Relaxed crystal structures

Y2GeTe4 (P4/mmm), relaxed in r2SCAN+rVV10:
{"group": "P4/mmm", "cell": {"a": 4.315, "c": 12.246}, "sites": [["Y", "2g", 0, 0, 0.2703], ["Ge", "1c", 0.5, 0.5, 0], ["Te", "1a", 0, 0, 0], ["Te", "1b", 0, 0, 0.5], ["Te", "2h", 0.5, 0.5, 0.2421]]}

Y2GeTe4 (Imma), relaxed in r2SCAN+rVV10:
{"group": "Imma", "cell": {"a": 8.622, "b": 8.655, "c": 12.043}, "sites": [["Y", "4a", 0, 0, 0], ["Y", "4c", 0.25, 0.25, 0.25], ["Ge", "4d", 0.25, 0.25, 0.75], ["Te", "8h", 0, 0.0061, 0.7432], ["Te", "8i", 0.2478, 0.25, 0.5019]]}

Y2GeTe4 (Pnma), relaxed in r2SCAN+rVV10:
{"group": "Pnma", "cell": {"a": 12.746, "b": 4.367, "c": 16.026}, "sites": [["Y", "4c", 0.0586, 0.25, 0.0995], ["Y", "4c", 0.1344, 0.25, 0.6022], ["Ge", "4c", 0.3502, 0.25, 0.819], ["Te", "4c", 0.0193, 0.25, 0.7807], ["Te", "4c", 0.0518, 0.25, 0.4169], ["Te", "4c", 0.2547, 0.25, 0.2017], ["Te", "4c", 0.344, 0.25, 0.4887]]}

PbY2Te4 (Pnma), no spin, relaxed in r2SCAN+rVV10:
{"group": "Pnma", "cell": {"a": 13.829, "b": 4.359, "c": 15.789}, "sites": [["Pb", "4c", 0.234, 0.25, 0.1809], ["Y", "4c", 0.4091, 0.25, 0.9154], ["Y", "4c", 0.4437, 0.25, 0.3839], ["Te", "4c", 0.0432, 0.25, 0.2862], ["Te", "4c", 0.1264, 0.25, 0.546], ["Te", "4c", 0.2031, 0.25, 0.8315], ["Te", "4c", 0.4044, 0.25, 0.5738]]}

Y2GeTe4 (Cm), relaxed in r2SCAN+rVV10:
{"group": "Cm", "cell": {"a": 7.445, "b": 12.894, "c": 28.573, "beta": 95.02}, "sites": [["Te", "2a", 0, 0, 0], ["Te", "4b", -0.0018, 0.3326, 0.0006], ["Y", "2a", 0.6871, 0, 0.0642], ["Y", "4b", 0.6867, 0.3336, 0.0644], ["Te", "2a", 0.3765, 0, 0.1274], ["Te", "4b", 0.3737, 0.3333, 0.1273], ["Y", "2a", 0.0624, 0, 0.1893], ["Te", "2a", 0.7482, 0, 0.2504], ["Te", "4b", 0.7502, 0.3328, 0.251], ["Y", "2a", 0.4373, 0, 0.3141], ["Y", "4b", 0.4374, 0.3342, 0.3141], ["Te", "2a", 0.1264, 0, 0.3778], ["Te", "4b", 0.1246, 0.3328, 0.3771], ["Y", "2a", 0.8123, 0, 0.4392], ["Te", "2a", 0.4977, 0, 0.5003], ["Te", "4b", 0.4994, 0.3327, 0.5009], ["Y", "2a", 0.1869, 0, 0.564], ["Y", "4b", 0.1867, 0.3342, 0.5641], ["Te", "2a", 0.8771, 0, 0.6277], ["Te", "4b", 0.8733, 0.3323, 0.627], ["Y", "2a", 0.5616, 0, 0.6888], ["Te", "2a", 0.2527, 0, 0.7524], ["Te", "4b", 0.2471, 0.335, 0.7526], ["Ge", "2a", 0.9042, 0, 0.8047], ["Ge", "4b", 0.9474, 0.3478, 0.8046], ["Te", "2a", 0.6234, 0, 0.875], ["Te", "4b", 0.6234, 0.3334, 0.8757], ["Ge", "2a", 0.2922, 0, 0.9273], ["Ge", "4b", 0.3146, 0.3268, 0.9271]]}

Y2GeTe4 (P1), relaxed in r2SCAN+rVV10:
{"group": "P1", "cell": {"a": 7.46, "b": 7.472, "c": 43.322, "alpha": 90.55, "beta": 90.53, "gamma": 70.38}, "sites": [["Y", "1a", 0, 0, 0], ["Y", "1a", 0.5003, 0.501, -0.0001], ["Y", "1a", 0.506, 0.0047, 0.0495], ["Y", "1a", 0.508, 0.5074, 0.1003], ["Y", "1a", 0.5101, 0.0094, 0.1502], ["Y", "1a", 0.0101, 0.5094, 0.15], ["Y", "1a", 0.5121, 0.5115, 0.2002], ["Y", "1a", 0.0142, 0.5137, 0.2509], ["Y", "1a", 0.0162, 0.0158, 0.3008], ["Y", "1a", 0.5162, 0.5158, 0.301], ["Y", "1a", 0.0183, 0.5179, 0.3509], ["Y", "1a", 0.0203, 0.02, 0.4016], ["Y", "1a", 0.5223, 0.0221, 0.4515], ["Y", "1a", 0.0224, 0.5221, 0.4517], ["Y", "1a", 0.0244, 0.0242, 0.5016], ["Y", "1a", 0.5265, 0.0263, 0.5525], ["Y", "1a", 0.0283, 0.0286, 0.6023], ["Y", "1a", 0.5284, 0.5284, 0.6022], ["Y", "1a", 0.5309, 0.0295, 0.6528], ["Y", "1a", 0.5259, 0.5266, 0.7019], ["Ge", "1a", 0.5364, 0.053, 0.7461], ["Ge", "1a", 0.0386, 0.5566, 0.7509], ["Ge", "1a", 0.0402, 0.0476, 0.8007], ["Ge", "1a", 0.5406, 0.5378, 0.7954], ["Ge", "1a", 0.5313, 0.0418, 0.8456], ["Ge", "1a", 0.0261, 0.542, 0.8472], ["Ge", "1a", 0.0289, 0.0306, 0.8939], ["Ge", "1a", 0.529, 0.5338, 0.8942], ["Ge", "1a", 0.5143, 0.024, 0.9492], ["Ge", "1a", 0.0163, 0.5195, 0.9406], ["Te", "1a", 0.2564, 0.2459, -0.0024], ["Te", "1a", 0.7472, 0.7577, -0.0024], ["Te", "1a", 0.2533, 0.7556, 0.05], ["Te", "1a", 0.758, 0.256, 0.0498], ["Te", "1a", 0.2564, 0.2565, 0.0998], ["Te", "1a", 0.7599, 0.7581, 0.0999], ["Te", "1a", 0.2562, 0.7632, 0.1502], ["Te", "1a", 0.7639, 0.2557, 0.1502], ["Te", "1a", 0.2611, 0.26, 0.2003], ["Te", "1a", 0.7632, 0.7631, 0.2003], ["Te", "1a", 0.2652, 0.7652, 0.2507], ["Te", "1a", 0.7632, 0.2621, 0.2506], ["Te", "1a", 0.2699, 0.2621, 0.3008], ["Te", "1a", 0.7625, 0.7694, 0.3008], ["Te", "1a", 0.2699, 0.7689, 0.351], ["Te", "1a", 0.7666, 0.2668, 0.351], ["Te", "1a", 0.2719, 0.271, 0.4014], ["Te", "1a", 0.7687, 0.769, 0.4014], ["Te", "1a", 0.2762, 0.7684, 0.4516], ["Te", "1a", 0.7686, 0.2758, 0.4516], ["Te", "1a", 0.2755, 0.2756, 0.5018], ["Te", "1a", 0.7733, 0.7728, 0.5018], ["Te", "1a", 0.2755, 0.7747, 0.5521], ["Te", "1a", 0.7773, 0.2781, 0.5521], ["Te", "1a", 0.2755, 0.2813, 0.6025], ["Te", "1a", 0.782, 0.775, 0.6024], ["Te", "1a", 0.277, 0.7793, 0.6523], ["Te", "1a", 0.7834, 0.282, 0.6525], ["Te", "1a", 0.2769, 0.2776, 0.7036], ["Te", "1a", 0.775, 0.7854, 0.7047], ["Te", "1a", 0.2741, 0.7752, 0.7531], ["Te", "1a", 0.774, 0.2759, 0.7525], ["Te", "1a", 0.2664, 0.2746, 0.802], ["Te", "1a", 0.7714, 0.7672, 0.801], ["Te", "1a", 0.2618, 0.7693, 0.8501], ["Te", "1a", 0.7658, 0.2651, 0.8498], ["Te", "1a", 0.2579, 0.2575, 0.8985], ["Te", "1a", 0.758, 0.7574, 0.8984], ["Te", "1a", 0.2458, 0.7472, 0.9485], ["Te", "1a", 0.7492, 0.2498, 0.9493]]}

Y2GeTe4 (C2), relaxed in r2SCAN+rVV10:
{"group": "C2", "cell": {"a": 8.564, "b": 26.059, "c": 12.24, "beta": 89.95}, "sites": [["Y", "2a", 0, 0, 0], ["Y", "2a", 0, 0.5009, 0], ["Y", "2a", 0, 0.6659, 0], ["Y", "2a", 0, 0.8351, 0], ["Te", "4c", 0.2484, 0.0845, -0.0016], ["Te", "4c", 0.2486, 0.2503, 0.0004], ["Te", "4c", 0.2485, 0.4165, 0.002], ["Y", "4c", 0.2451, 0.0788, 0.2505], ["Y", "4c", 0.2418, 0.249, 0.2471], ["Y", "4c", 0.7593, 0.2491, 0.2463], ["Y", "4c", 0.7556, 0.418, 0.2506], ["Te", "4c", -0.0054, -0.0018, 0.2526], ["Te", "4c", 0.5058, -0.0002, 0.2523], ["Te", "4c", -0.0008, 0.1654, 0.255], ["Te", "4c", 0.5004, 0.1659, 0.2539], ["Te", "4c", 0.0019, 0.3332, 0.2541], ["Te", "4c", 0.5006, 0.3321, 0.2532], ["Ge", "2b", 0, 0.0111, 0.5], ["Ge", "2b", 0, 0.173, 0.5], ["Ge", "2b", 0, 0.3443, 0.5], ["Ge", "2b", 0, 0.5113, 0.5], ["Ge", "2b", 0, 0.6729, 0.5], ["Ge", "2b", 0, 0.8475, 0.5], ["Te", "4c", 0.2507, 0.0818, 0.5015], ["Te", "4c", 0.2508, 0.2462, 0.5004], ["Te", "4c", 0.2501, 0.4152, 0.4979]]}

Y2GeTe4 (P2/c), relaxed in r2SCAN+rVV10:
{"group": "P2/c", "cell": {"a": 7.511, "b": 8.64, "c": 7.48, "beta": 110.32}, "sites": [["Y", "2e", 0, 0.1358, 0.25], ["Y", "2f", 0.5, 0.8638, 0.25], ["Ge", "2e", 0, 0.5988, 0.25], ["Te", "4g", 0.2444, 0.3835, 0.5047], ["Te", "4g", 0.252, 0.1242, 0.9997]]}

Y2GeTe4 (Cm), relaxed in r2SCAN+rVV10:
{"group": "Cm", "cell": {"a": 7.48, "b": 12.883, "c": 42.456, "beta": 89.61}, "sites": [["Te", "2a", 0, 0, 0], ["Te", "4b", 0.0017, 0.3336, 0.0003], ["Y", "2a", 0.6671, 0, 0.0432], ["Y", "4b", 0.666, 0.3338, 0.0429], ["Te", "2a", 0.3325, 0, 0.0852], ["Te", "4b", 0.3326, 0.3324, 0.0851], ["Y", "2a", -0.003, 0, 0.1267], ["Te", "2a", 0.6617, 0, 0.1675], ["Te", "4b", 0.6629, 0.3329, 0.1679], ["Y", "2a", 0.3278, 0, 0.2102], ["Y", "4b", 0.3281, 0.3341, 0.2102], ["Te", "2a", -0.0061, 0, 0.2528], ["Te", "4b", -0.0067, 0.3328, 0.2523], ["Y", "2a", 0.6583, 0, 0.294], ["Te", "2a", 0.3226, 0, 0.3348], ["Te", "4b", 0.3236, 0.3328, 0.3353], ["Y", "2a", -0.0113, 0, 0.3775], ["Y", "4b", -0.0112, 0.3341, 0.3775], ["Te", "2a", 0.6548, 0, 0.4201], ["Te", "4b", 0.654, 0.3329, 0.4196], ["Y", "2a", 0.3191, 0, 0.4613], ["Te", "2a", -0.017, 0, 0.5021], ["Te", "4b", -0.0153, 0.3329, 0.5026], ["Y", "2a", 0.649, 0, 0.545], ["Y", "4b", 0.6497, 0.3344, 0.5448], ["Te", "2a", 0.3156, 0, 0.5874], ["Te", "4b", 0.3147, 0.3323, 0.587], ["Y", "2a", -0.0229, 0, 0.6285], ["Te", "2a", 0.6488, 0, 0.6704], ["Te", "4b", 0.6558, 0.3382, 0.6706], ["Ge", "2a", 0.2792, 0, 0.7086], ["Y", "4b", 0.3159, 0.3352, 0.7114], ["Te", "2a", -0.01, 0, 0.7546], ["Te", "4b", -0.0191, 0.3324, 0.7542], ["Ge", "4b", 0.622, 0.3209, 0.7916], ["Te", "2a", 0.316, 0, 0.8346], ["Te", "4b", 0.3209, 0.3312, 0.8347], ["Ge", "2a", -0.009, 0, 0.8684], ["Ge", "4b", -0.0447, 0.3347, 0.8699], ["Te", "2a", 0.6589, 0, 0.9167], ["Te", "4b", 0.6606, 0.3337, 0.9165], ["Ge", "2a", 0.3232, 0, 0.9509], ["Ge", "4b", 0.3129, 0.3363, 0.9511]]}

Y2MgTe4 (C222), no spin, relaxed in r2SCAN+rVV10:
{"group": "C222", "cell": {"a": 8.588, "b": 12.142, "c": 43.026}, "sites": [["Y", "4i", 0, 0, 0.1444], ["Y", "4i", 0, 0, 0.2462], ["Y", "4i", 0, 0, 0.348], ["Y", "4j", 0, 0.5, 0.3479], ["Y", "4j", 0, 0.5, 0.4495], ["Y", "4k", 0.25, 0.25, 0.1962], ["Y", "4k", 0.25, 0.25, 0.4999], ["Y", "4k", 0.25, 0.25, 0.6015], ["Y", "4k", 0.25, 0.25, 0.7025], ["Y", "4k", 0.25, 0.25, 0.8041], ["Mg", "4i", 0, 0, 0.0499], ["Mg", "4j", 0, 0.5, 0.0476], ["Mg", "4k", 0.25, 0.25, 0], ["Mg", "4k", 0.25, 0.25, 0.0948], ["Mg", "4k", 0.25, 0.25, 0.9052], ["Te", "4e", 0.2476, 0, 0], ["Te", "4f", 0.2464, 0, 0.5], ["Te", "8l", 0.0004, 0.2478, 0.4494], ["Te", "8l", 0.0001, 0.2526, 0.0482], ["Te", "8l", 0.0006, 0.2524, 0.2464], ["Te", "8l", 0.0008, 0.2543, 0.1448], ["Te", "8l", 0.0037, 0.25, 0.3479], ["Te", "8l", 0.2472, 0.4993, 0.196], ["Te", "8l", 0.2485, 0.4997, 0.9048], ["Te", "8l", 0.2496, 0.0022, 0.3986], ["Te", "8l", 0.2497, 0.498, 0.2974]]}

Y2MgTe4 (Imma), no spin, relaxed in r2SCAN+rVV10:
{"group": "Imma", "cell": {"a": 8.677, "b": 8.627, "c": 11.889}, "sites": [["Y", "4a", 0, 0, 0], ["Y", "4c", 0.25, 0.25, 0.25], ["Mg", "4d", 0.25, 0.25, 0.75], ["Te", "8h", 0, 0.0045, 0.7409], ["Te", "8i", 0.2485, 0.25, 0.5049]]}

Y2GeTe4 (C222), relaxed in r2SCAN+rVV10:
{"group": "C222", "cell": {"a": 8.7, "b": 12.13, "c": 17.383}, "sites": [["Y", "4i", 0, 0, 0.1246], ["Y", "4j", 0, 0.5, 0.3754], ["Y", "4k", 0.25, 0.25, 0.0007], ["Y", "4k", 0.25, 0.25, 0.7502], ["Ge", "4i", 0, 0, 0.3602], ["Ge", "4k", 0.25, 0.25, 0.5197], ["Te", "4e", 0.2516, 0, 0], ["Te", "4f", 0.2537, 0, 0.5], ["Te", "8l", -0.001, 0.2531, 0.1244], ["Te", "8l", 0.0055, 0.2472, 0.6249], ["Te", "8l", 0.2428, 0.0045, 0.2528]]}

Y2MgTe4 (P-1), no spin, relaxed in r2SCAN+rVV10:
{"group": "P-1", "cell": {"a": 7.468, "b": 7.476, "c": 8.6, "alpha": 89.49, "beta": 73.05, "gamma": 81.3}, "sites": [["Y", "1a", 0, 0, 0], ["Y", "1b", 0, 0, 0.5], ["Y", "2i", 0.4926, 0.7434, 0.1411], ["Mg", "2i", -0.0053, 0.5334, 0.2653], ["Te", "2i", 0.2545, 0.1234, 0.6843], ["Te", "2i", 0.2567, 0.127, 0.1844], ["Te", "2i", 0.2396, 0.6187, 0.9461], ["Te", "2i", 0.239, 0.6235, 0.4473]]}
